Relaxed structures: P63/mmc Ti(0001) on Pnma Sb2S3(101)

17 cells of Ti(0001) on 2 of Sb2S3(101), with [5-4-10] along [010]; the film is strained by +0.4% and −3.0% in the plane and +0.8% along its normal. The learned potential PET-MAD placed the film on the substrate, for up to three pairs of terminations. DFT then relaxed up to 6 Å on each side of the interface, with the rest of the substrate held and the rest of the film rigid, and the same atoms of each slab alone.

The interface (S72Sb48Ti85), relaxed in r2SCAN+rVV10:
205
Lattice="7.6777 0 0 0 16.0262 0 0 0 50.4" pbc="T T F"
S 2.878 14.323 7.635
S 6.717 14.323 7.635
S 0.963 11.507 8.955
S 4.802 11.507 8.955
Sb 0.959 13.998 9.212
Sb 4.797 13.998 9.212
S 0.954 8.05 9.353
S 4.793 8.05 9.353
Sb 2.872 6.458 9.706
Sb 6.711 6.458 9.706
Sb 2.887 10.725 10.646
Sb 6.726 10.725 10.646
S 0.957 4.126 10.723
S 4.796 4.126 10.723
Sb 2.879 2.115 11.206
Sb 6.718 2.115 11.206
S 2.88 12.975 11.606
S 6.719 12.975 11.606
S 0.958 0.448 11.991
S 4.797 0.448 11.991
S 2.874 6.793 12.166
S 6.713 6.793 12.166
S 0.963 10.221 12.731
S 4.802 10.221 12.731
Sb 0.95 5.087 12.985
Sb 4.789 5.087 12.985
S 2.881 3.066 13.463
S 6.72 3.066 13.463
Sb 0.956 12.537 13.565
Sb 4.795 12.537 13.565
Sb 0.96 0.814 14.502
Sb 4.799 0.814 14.502
S 2.879 15.173 14.64
S 6.718 15.173 14.64
Sb 2.879 9.296 14.961
Sb 6.718 9.296 14.961
S 2.879 11.801 15.287
S 6.718 11.801 15.287
S 2.879 6.206 15.613
S 6.718 6.206 15.613
S 0.96 9.19 16.631
S 4.799 9.19 16.631
S 0.96 3.594 16.957
S 4.799 3.594 16.957
Sb 0.96 6.1 17.283
Sb 4.799 6.1 17.283
S 0.96 0.222 17.604
S 4.799 0.222 17.604
Sb 2.879 14.581 17.742
Sb 6.718 14.581 17.742
Sb 2.879 2.832 18.666
Sb 6.718 2.832 18.666
S 0.96 12.333 18.749
S 4.799 12.333 18.749
Sb 2.879 10.304 19.218
Sb 6.718 10.304 19.218
S 2.879 5.137 19.551
S 6.718 5.137 19.551
S 0.96 8.61 20.014
S 4.799 8.61 20.014
S 2.879 14.956 20.241
S 6.718 14.956 20.241
S 0.96 2.402 20.704
S 4.799 2.402 20.704
Sb 0.96 13.263 21.037
Sb 4.799 13.263 21.037
S 2.879 11.233 21.506
S 6.718 11.233 21.506
Sb 0.96 4.708 21.589
Sb 4.799 4.708 21.589
Sb 0.96 8.985 22.513
Sb 4.799 8.985 22.513
S 2.879 7.317 22.652
S 6.718 7.317 22.652
Sb 2.879 1.44 22.972
Sb 6.718 1.44 22.972
S 2.879 3.946 23.298
S 6.718 3.946 23.298
S 2.879 14.377 23.625
S 6.718 14.377 23.625
S 0.96 1.334 24.642
S 4.799 1.334 24.642
S 0.96 11.765 24.969
S 4.799 11.765 24.969
Sb 0.96 14.271 25.295
Sb 4.799 14.271 25.295
S 0.96 8.393 25.615
S 4.799 8.393 25.615
Sb 2.879 6.726 25.754
Sb 6.718 6.726 25.754
S 0.93 4.735 26.627
S 4.758 4.702 26.608
Sb 3.291 10.625 26.625
Sb 7.128 10.697 26.672
Sb 6.717 2.207 27.411
Sb 2.878 2.048 27.479
S 2.995 13.178 27.701
S 6.775 13.212 27.74
S 4.798 0.658 28.233
S 2.869 7.293 28.184
S 6.717 7.302 28.203
S 0.948 0.661 28.252
S 4.819 10.319 28.66
S 0.979 10.429 28.762
Sb 0.871 5.592 28.907
Sb 4.792 5.557 28.872
S 6.729 3.573 29.427
Sb 4.854 12.598 29.39
Sb 1.067 12.741 29.392
S 2.912 3.573 29.519
Sb 0.223 7.886 31.622
Sb 3.126 8.231 31.577
Sb 1.131 1.286 31.746
Sb 5.384 1.418 31.769
Ti 3.238 3.119 31.82
S 6.77 13.724 31.914
S 5.847 10.602 32.041
S 2.566 11.641 31.984
S 4.308 5.241 32.084
S 3.123 14.776 32.173
S 0.205 4.661 32.323
Ti 2.209 5.764 33.087
Ti 5.835 4.074 33.407
Ti 5.36 15.003 33.391
Ti 3.849 10.196 33.523
Ti 0.986 11.14 33.639
Ti 0.626 14.412 33.556
Ti 4.527 7.096 33.723
Ti 6.064 12.232 33.731
Ti 6.552 9.147 33.769
Ti 3.24 13.102 33.803
Ti 2.689 0.352 33.915
Ti 1.279 3.185 33.88
Ti 1.589 8.382 33.948
Ti 7.279 1.017 33.975
Ti 7.28 6.372 33.991
Ti 4.576 2.067 34.247
Ti 3.286 4.196 35.669
Ti 2.689 6.926 35.906
Ti 4.796 8.921 35.933
Ti 1.486 12.738 35.901
Ti 6.597 13.78 35.894
Ti 2.22 10.042 35.973
Ti 7.125 10.793 35.988
Ti 4.394 11.722 35.959
Ti 3.889 14.65 36.012
Ti 1.167 15.522 36.037
Ti 5.991 0.39 36.094
Ti 5.994 3.337 36.076
Ti 5.405 6.088 36.092
Ti 7.598 8.025 36.137
Ti 0.564 5.059 36.154
Ti 3.354 1.465 36.34
Ti 0.804 2.312 36.309
Ti 0.138 0.854 38.383
Ti 5.106 1.796 38.383
Ti 2.396 2.739 38.383
Ti 7.364 3.682 38.383
Ti 4.654 4.624 38.383
Ti 1.944 5.567 38.383
Ti 6.912 6.51 38.383
Ti 4.203 7.452 38.383
Ti 1.493 8.395 38.383
Ti 6.461 9.338 38.383
Ti 3.751 10.281 38.383
Ti 1.041 11.223 38.383
Ti 6.009 12.166 38.383
Ti 3.299 13.109 38.383
Ti 0.59 14.052 38.383
Ti 5.557 14.994 38.383
Ti 2.848 15.937 38.383
Ti 6.208 0.485 40.758
Ti 3.499 1.428 40.758
Ti 0.789 2.37 40.758
Ti 5.757 3.313 40.758
Ti 3.047 4.256 40.758
Ti 0.337 5.199 40.758
Ti 5.305 6.141 40.758
Ti 2.595 7.084 40.758
Ti 7.563 8.027 40.758
Ti 4.853 8.969 40.758
Ti 2.144 9.912 40.758
Ti 7.112 10.855 40.758
Ti 4.402 11.798 40.758
Ti 1.692 12.74 40.758
Ti 6.66 13.683 40.758
Ti 3.95 14.626 40.758
Ti 1.24 15.568 40.758
Ti 0.15 0.833 42.947
Ti 5.118 1.776 42.947
Ti 2.408 2.718 42.947
Ti 7.376 3.661 42.947
Ti 4.666 4.604 42.947
Ti 1.956 5.546 42.947
Ti 6.924 6.489 42.947
Ti 4.215 7.432 42.947
Ti 1.505 8.375 42.947
Ti 6.473 9.317 42.947
Ti 3.763 10.26 42.947
Ti 1.053 11.203 42.947
Ti 6.021 12.146 42.947
Ti 3.311 13.088 42.947
Ti 0.602 14.031 42.947
Ti 5.569 14.974 42.947
Ti 2.86 15.916 42.947

The strained slab of P63/mmc Ti(0001) alone (Ti85), relaxed in r2SCAN+rVV10:
85
Lattice="7.6777 0 0 0 16.0262 0 0 0 22.4" pbc="T T F"
Ti 3.115 0.186 6.64
Ti 0.406 1.13 6.638
Ti 5.374 2.072 6.638
Ti 2.664 3.014 6.64
Ti 7.632 3.959 6.64
Ti 4.922 4.9 6.637
Ti 2.211 5.843 6.637
Ti 7.179 6.786 6.643
Ti 4.47 7.728 6.643
Ti 1.761 8.672 6.638
Ti 6.73 9.615 6.634
Ti 4.018 10.556 6.639
Ti 1.31 11.499 6.641
Ti 6.277 12.442 6.643
Ti 3.567 13.384 6.636
Ti 0.858 14.328 6.638
Ti 5.827 15.271 6.64
Ti 6.492 0.781 8.815
Ti 3.782 1.722 8.815
Ti 1.071 2.665 8.815
Ti 6.039 3.609 8.814
Ti 3.33 4.552 8.814
Ti 0.622 5.494 8.816
Ti 5.587 6.434 8.816
Ti 2.875 7.379 8.814
Ti 0.168 8.324 8.814
Ti 5.139 9.266 8.813
Ti 2.429 10.206 8.816
Ti 7.394 11.149 8.815
Ti 4.683 12.093 8.815
Ti 1.976 13.037 8.814
Ti 6.945 13.979 8.816
Ti 4.233 14.919 8.814
Ti 1.523 15.864 8.815
Ti 3.112 0.215 11.2
Ti 0.402 1.158 11.2
Ti 5.37 2.1 11.2
Ti 2.66 3.043 11.2
Ti 7.628 3.986 11.2
Ti 4.918 4.928 11.2
Ti 2.209 5.871 11.2
Ti 7.177 6.814 11.2
Ti 4.467 7.757 11.2
Ti 1.757 8.699 11.2
Ti 6.725 9.642 11.2
Ti 4.015 10.585 11.2
Ti 1.305 11.527 11.2
Ti 6.273 12.47 11.2
Ti 3.563 13.413 11.2
Ti 0.854 14.356 11.2
Ti 5.822 15.298 11.2
Ti 6.473 0.789 13.575
Ti 3.763 1.732 13.575
Ti 1.053 2.675 13.575
Ti 6.021 3.617 13.575
Ti 3.311 4.56 13.575
Ti 0.601 5.503 13.575
Ti 5.569 6.445 13.575
Ti 2.86 7.388 13.575
Ti 0.15 8.331 13.575
Ti 5.118 9.274 13.575
Ti 2.408 10.216 13.575
Ti 7.376 11.159 13.575
Ti 4.666 12.102 13.575
Ti 1.956 13.044 13.575
Ti 6.924 13.987 13.575
Ti 4.214 14.93 13.575
Ti 1.505 15.873 13.575
Ti 3.124 0.194 15.764
Ti 0.414 1.137 15.764
Ti 5.382 2.08 15.764
Ti 2.672 3.022 15.764
Ti 7.64 3.965 15.764
Ti 4.93 4.908 15.764
Ti 2.221 5.851 15.764
Ti 7.189 6.793 15.764
Ti 4.479 7.736 15.764
Ti 1.769 8.679 15.764
Ti 6.737 9.621 15.764
Ti 4.027 10.564 15.764
Ti 1.317 11.507 15.764
Ti 6.285 12.45 15.764
Ti 3.575 13.392 15.764
Ti 0.866 14.335 15.764
Ti 5.834 15.278 15.764
